Relaxed surfaces of NiCuAs2Cs (P4/nmm)

Miller indices refer to the conventional cell with roughly a = 4.0 Å, c = 14.3 Å. A slab's termination, or an adsorbate's site, needn't be the most stable one. Unless it was free, the lattice is the bulk crystal's, which may come from another functional.

A (001) slab (8 As, 4 Cs, 4 Cu and 4 Ni atoms), relaxed in r2SCAN with the first 11 atoms held:
20
Lattice="5.7601 0 0 0 5.7601 0 0 0 30.5526" pbc="T T F"
Cs 1.44 0 7.246
As 4.32 0 9.219
As 1.44 2.88 9.219
Cu 2.882 1.442 10.488
Cu 5.758 1.442 10.488
Cu 2.882 4.318 10.488
Cu 5.758 4.318 10.488
As 1.44 0 11.75
As 4.32 2.88 11.75
Cs 4.32 0 14.031
Cs 1.44 2.88 14.031
As 1.44 0 16.463
As 4.32 2.88 16.496
Ni 0.007 1.433 17.574
Ni 2.873 1.433 17.574
Ni 0.007 4.327 17.574
Ni 2.873 4.327 17.574
As 4.32 0 18.678
As 1.44 2.88 18.678
Cs 4.32 2.88 20.725

A (001) slab (8 As, 4 Cs, 4 Cu and 4 Ni atoms), relaxed in r2SCAN with the first 11 atoms held:
20
Lattice="5.7601 0 0 0 5.7601 0 0 0 30.5526" pbc="T T F"
Cs 4.32 2.88 7.326
As 4.32 0 9.377
As 1.44 2.88 9.377
Ni 0 1.44 10.481
Ni 2.88 1.44 10.481
Ni 0 4.32 10.481
Ni 2.88 4.32 10.481
As 1.44 0 11.581
As 4.32 2.88 11.581
Cs 4.32 0 14.022
Cs 1.44 2.88 14.022
As 4.32 2.88 16.152
As 1.44 0 16.498
Cu 2.952 1.512 17.568
Cu 5.688 1.512 17.568
Cu 2.952 4.248 17.568
Cu 5.688 4.248 17.568
As 4.32 0 18.82
As 1.44 2.88 18.82
Cs 1.44 0 20.764

A (001) slab with H added as an adsorbate (16 As, 8 Cs, 8 Cu, 1 H and 8 Ni atoms), relaxed in r2SCAN with the first 22 atoms held:
41
Lattice="5.7601 5.7601 0 -5.7601 5.7601 0 0 0 30.5526" pbc="T T F"
Cs -1.44 2.88 7.326
Cs -1.44 8.64 7.326
As 1.44 2.88 9.377
As -1.44 5.76 9.377
As 4.32 5.76 9.377
As 1.44 8.64 9.377
Ni 0 1.44 10.481
Ni -2.88 4.32 10.481
Ni 0 4.32 10.481
Ni 2.88 4.32 10.481
Ni -2.88 7.2 10.481
Ni 0 7.2 10.481
Ni 2.88 7.2 10.481
Ni 0 10.08 10.481
As -1.44 2.88 11.581
As -4.32 5.76 11.581
As 1.44 5.76 11.581
As -1.44 8.64 11.581
Cs 1.44 2.88 14.022
Cs -1.44 5.76 14.022
Cs 4.32 5.76 14.022
Cs 1.44 8.64 14.022
As -1.204 2.881 16.275
As -1.676 8.64 16.274
As -4.32 5.617 16.365
As 1.44 5.906 16.365
Cu -2.615 4.386 17.518
Cu -0.265 7.137 17.519
Cu 3.145 7.136 17.518
Cu -0.265 10.146 17.517
Cu -0.027 1.278 17.619
Cu -0.027 4.485 17.618
Cu 2.907 4.484 17.617
Cu -2.853 7.038 17.619
As 1.44 8.642 18.2
As 1.44 2.882 18.746
As -1.44 5.761 19.094
As 4.32 5.76 19.093
H 1.439 2.883 20.332
Cs -4.32 5.532 20.825
Cs 1.44 5.996 20.824

A (001) slab with H added as an adsorbate (16 As, 8 Cs, 8 Cu, 1 H and 8 Ni atoms), relaxed in r2SCAN with the first 22 atoms held:
41
Lattice="5.7601 5.7601 0 -5.7601 5.7601 0 0 0 30.5526" pbc="T T F"
Cs -1.44 2.88 7.326
Cs -1.44 8.64 7.326
As 1.44 2.88 9.377
As -1.44 5.76 9.377
As 4.32 5.76 9.377
As 1.44 8.64 9.377
Ni 0 1.44 10.481
Ni -2.88 4.32 10.481
Ni 0 4.32 10.481
Ni 2.88 4.32 10.481
Ni -2.88 7.2 10.481
Ni 0 7.2 10.481
Ni 2.88 7.2 10.481
Ni 0 10.08 10.481
As -1.44 2.88 11.581
As -4.32 5.76 11.581
As 1.44 5.76 11.581
As -1.44 8.64 11.581
Cs 1.44 2.88 14.022
Cs -1.44 5.76 14.022
Cs 4.32 5.76 14.022
Cs 1.44 8.64 14.022
As -1.341 8.459 16.065
As -1.464 3.316 16.535
As 1.65 5.996 16.835
As -4.516 5.725 16.927
Cu 2.733 3.843 17.232
Cu -2.57 7.024 17.438
Cu -0.667 1.216 17.59
Cu -0.612 10.158 17.578
Cu -0.501 5.282 17.676
Cu 0.032 7.584 17.898
As 0.618 3.153 17.985
Cu 2.708 7.883 17.955
Cu -2.755 4.654 18.226
As 3.421 5.659 18.732
As 1.115 9.343 19.058
H -2.429 7.517 19.354
As -1.537 6.277 19.698
Cs 0.784 0.821 20.71
Cs 1.418 6.737 21.3

A (001) slab (16 As, 8 Cs, 8 Cu and 8 Ni atoms), relaxed in r2SCAN with the first 22 atoms held:
40
Lattice="5.7601 5.7601 0 -5.7601 5.7601 0 0 0 30.5526" pbc="T T F"
Cs -1.44 2.88 7.326
Cs -1.44 8.64 7.326
As 1.44 2.88 9.377
As -1.44 5.76 9.377
As 4.32 5.76 9.377
As 1.44 8.64 9.377
Ni 0 1.44 10.481
Ni -2.88 4.32 10.481
Ni 0 4.32 10.481
Ni 2.88 4.32 10.481
Ni -2.88 7.2 10.481
Ni 0 7.2 10.481
Ni 2.88 7.2 10.481
Ni 0 10.08 10.481
As -1.44 2.88 11.581
As -4.32 5.76 11.581
As 1.44 5.76 11.581
As -1.44 8.64 11.581
Cs 1.44 2.88 14.022
Cs -1.44 5.76 14.022
Cs 4.32 5.76 14.022
Cs 1.44 8.64 14.022
As -0.736 2.879 16.605
As -4.32 5.082 16.582
As 1.44 6.438 16.584
As -2.144 8.639 16.605
Cu 0.105 0.933 17.749
Cu -2.365 4.218 17.746
Cu 0.105 4.826 17.749
Cu 2.774 4.826 17.748
Cu -2.985 6.693 17.749
Cu -0.516 7.303 17.747
Cu 3.396 7.302 17.747
Cu -0.515 9.977 17.745
As 1.44 8.64 18.214
As 1.44 2.88 18.327
As -1.44 5.759 19.354
As 4.32 5.759 19.353
Cs -4.32 5.386 20.975
Cs 1.44 6.133 20.975

A (001) slab with CO added as an adsorbate (16 As, 1 C, 8 Cs, 8 Cu, 8 Ni and 1 O atoms), relaxed in r2SCAN with the first 22 atoms held:
42
Lattice="5.7601 5.7601 0 -5.7601 5.7601 0 0 0 30.5526" pbc="T T F"
Cs -1.44 2.88 7.326
Cs -1.44 8.64 7.326
As 1.44 2.88 9.377
As -1.44 5.76 9.377
As 4.32 5.76 9.377
As 1.44 8.64 9.377
Ni 0 1.44 10.481
Ni -2.88 4.32 10.481
Ni 0 4.32 10.481
Ni 2.88 4.32 10.481
Ni -2.88 7.2 10.481
Ni 0 7.2 10.481
Ni 2.88 7.2 10.481
Ni 0 10.08 10.481
As -1.44 2.88 11.581
As -4.32 5.76 11.581
As 1.44 5.76 11.581
As -1.44 8.64 11.581
Cs 1.44 2.88 14.022
Cs -1.44 5.76 14.022
Cs 4.32 5.76 14.022
Cs 1.44 8.64 14.022
As -5.012 6.02 16.533
As 2.132 6.02 16.533
As -1.44 8.005 16.657
As -1.44 3.857 17.055
Cu 3.019 3.986 17.615
Cu -0.139 9.746 17.615
As 4.32 6.12 17.79
Cu -3.692 7.431 17.881
Cu 0.812 7.431 17.881
Cu -3.546 4.78 17.989
Cu 0.666 4.78 17.989
As -1.44 6.074 18.358
Cu -2.62 2.624 18.887
Cu -0.26 2.624 18.887
As 1.835 3.278 19.609
As 1.045 9.038 19.609
C -1.44 2.176 20.366
O -1.44 1.657 21.437
Cs -4.298 6.151 21.363
Cs 1.418 6.151 21.363

A (001) slab with CO added as an adsorbate (16 As, 1 C, 8 Cs, 8 Cu, 8 Ni and 1 O atoms), relaxed in r2SCAN with the first 22 atoms held:
42
Lattice="5.7601 5.7601 0 -5.7601 5.7601 0 0 0 30.5526" pbc="T T F"
Cs -4.32 5.76 7.246
Cs 1.44 5.76 7.246
As 1.44 2.88 9.219
As -1.44 5.76 9.219
As 4.32 5.76 9.219
As 1.44 8.64 9.219
Cu -0.002 1.442 10.488
Cu -2.878 4.318 10.488
Cu -0.002 4.318 10.488
Cu 2.882 4.318 10.488
Cu -2.878 7.202 10.488
Cu -0.002 7.202 10.488
Cu 2.882 7.202 10.488
Cu -0.002 10.078 10.488
As -1.44 2.88 11.75
As -4.32 5.76 11.75
As 1.44 5.76 11.75
As -1.44 8.64 11.75
Cs 1.44 2.88 14.031
Cs -1.44 5.76 14.031
Cs 4.32 5.76 14.031
Cs 1.44 8.64 14.031
As 1.431 5.767 16.444
As -1.456 2.895 16.494
As -4.318 5.756 16.474
As -1.421 8.62 16.473
Ni 2.879 4.32 17.521
Ni -0.002 1.44 17.552
Ni -2.894 4.331 17.612
Ni -0.008 4.343 17.574
Ni -2.876 7.191 17.569
Ni 0.01 7.188 17.603
Ni 2.857 7.205 17.574
Ni 0.008 10.074 17.571
As 1.445 2.891 18.634
As 4.308 5.754 18.635
As -1.448 5.761 18.716
As 1.437 8.644 18.717
Cs -1.374 2.814 20.79
Cs -1.46 8.655 20.77
C -3.682 5.132 21.121
O -4.484 5.945 21.2
